Relaxed crystal structures

BeAs2 (I41/amd), relaxed in r2SCAN:
{"group": "I4_1/amd", "origin": 1, "cell": {"a": 3.809, "c": 15.573}, "sites": [["Be", "4a", 0, 0, 0], ["As", "8e", 0, 0, 0.3244]]}

BeAs2 (C2221), relaxed in r2SCAN:
{"group": "C222_1", "cell": {"a": 8.989, "b": 5.454, "c": 5.02}, "sites": [["Be", "4a", 0.2285, 0, 0], ["As", "8c", 0.3731, 0.1589, 0.3267]]}

BeSb2 (C2221), relaxed in r2SCAN:
{"group": "C222_1", "cell": {"a": 10.231, "b": 5.954, "c": 5.586}, "sites": [["Be", "4a", 0.2344, 0, 0], ["Sb", "8c", 0.3675, 0.1691, 0.3191]]}

BeSiAs2 (P-4m2), relaxed in r2SCAN:
{"group": "P-4m2", "cell": {"a": 3.766, "c": 5.326}, "sites": [["Be", "1a", 0, 0, 0], ["Si", "1c", 0.5, 0.5, 0.5], ["As", "2g", 0, 0.5, 0.2298]]}

HfBeAs2 (P3m1), relaxed in r2SCAN:
{"group": "P3m1", "cell": {"a": 3.761, "c": 6.178}, "sites": [["Hf", "1a", 0, 0, 0.985], ["As", "1b", "1/3", "2/3", 0.266], ["As", "1c", "2/3", "1/3", 0.7394], ["Be", "1c", "2/3", "1/3", 0.3808]]}

ScBeAsSe (P3m1), relaxed in r2SCAN:
{"group": "P3m1", "cell": {"a": 3.793, "c": 6.15}, "sites": [["Sc", "1a", 0, 0, 0], ["As", "1b", "1/3", "2/3", 0.2743], ["Se", "1c", "2/3", "1/3", 0.7522], ["Be", "1c", "2/3", "1/3", 0.3911]]}

OsBe2Si2 (R-3m), relaxed in r2SCAN:
{"group": "R-3m", "cell": {"a": 4.095, "c": 11.757}, "sites": [["Os", "3a", 0, 0, 0], ["Be", "6c", 0, 0, 0.2005], ["Si", "6c", 0, 0, 0.4005]]}

BeSiSb2 (P-4m2), relaxed in r2SCAN:
{"group": "P-4m2", "cell": {"a": 4.12, "c": 5.784}, "sites": [["Be", "1a", 0, 0, 0], ["Si", "1c", 0.5, 0.5, 0.5], ["Sb", "2g", 0, 0.5, 0.2263]]}
